Relaxed surfaces of InGa7Sb8 (F-43m)

Miller indices refer to the conventional cell with roughly a = 12.5 Å. A slab's termination, or an adsorbate's site, needn't be the most stable one. Unless it was free, the lattice is the bulk crystal's, which may come from another functional.

A (331) slab (28 Ga, 4 In and 32 Sb atoms), relaxed in r2SCAN+rVV10 with the first 27 atoms held:
64
Lattice="8.7095 0 0 4.3548 18.982 0 0 0 24.6441" pbc="T T F"
Sb 4.355 14.985 10.349
Sb 8.71 15.02 10.265
Sb 2.103 5.444 10.362
Sb 6.606 5.444 10.362
Ga 4.355 0.999 11.409
Ga 8.71 0.997 11.41
Ga 6.534 10.49 11.408
Ga 10.885 10.49 11.408
Sb 8.71 8.991 11.763
Sb 4.355 9.06 11.823
Sb 6.533 18.483 11.762
Sb 10.886 18.483 11.762
Ga 2.179 4.496 12.824
Ga 6.53 4.496 12.824
Ga 4.355 13.989 12.821
In 8.71 13.987 12.822
Sb 8.71 3.031 13.091
Sb 4.355 2.996 13.175
Sb 6.458 12.437 13.187
Sb 10.961 12.437 13.187
Ga 4.355 7.99 14.235
Ga 8.71 7.992 14.235
Ga 6.53 17.483 14.233
Ga 10.889 17.483 14.233
Sb 2.177 6.494 14.588
Sb 6.533 6.494 14.588
Sb 4.355 15.984 14.589
Sb 4.355 7.734 7.033
Sb 6.663 16.963 7.226
Sb 10.756 16.963 7.226
Sb 8.71 7.632 7.299
In 4.355 18.429 7.503
Ga 2.178 9.062 7.593
Ga 6.532 9.062 7.593
Ga 8.71 18.499 7.628
Sb 4.355 1.878 8.802
Sb 8.71 1.9 8.808
Sb 6.529 11.394 8.814
Sb 10.89 11.394 8.814
Ga 2.17 3.314 8.932
Ga 6.539 3.314 8.932
Ga 4.355 12.832 8.937
Ga 8.71 12.829 8.928
In 4.355 7.06 9.838
Ga 8.71 7.03 9.932
Ga 6.522 16.531 9.9
Ga 10.897 16.531 9.9
Sb 8.71 16.068 14.615
Ga 4.355 1.77 15.616
Ga 6.503 11.212 15.636
Ga 10.916 11.212 15.636
In 8.71 1.829 15.73
Sb 8.71 9.806 16.124
Sb 2.271 0.24 16.189
Sb 6.439 0.24 16.189
Sb 4.355 9.745 16.189
Ga 8.71 14.264 16.545
Ga 2.178 4.814 16.63
Ga 6.532 4.814 16.63
Ga 4.355 14.23 16.567
Sb 4.355 3.68 17.533
Sb 6.541 13.174 17.509
Sb 10.878 13.174 17.509
Sb 8.71 3.904 17.732
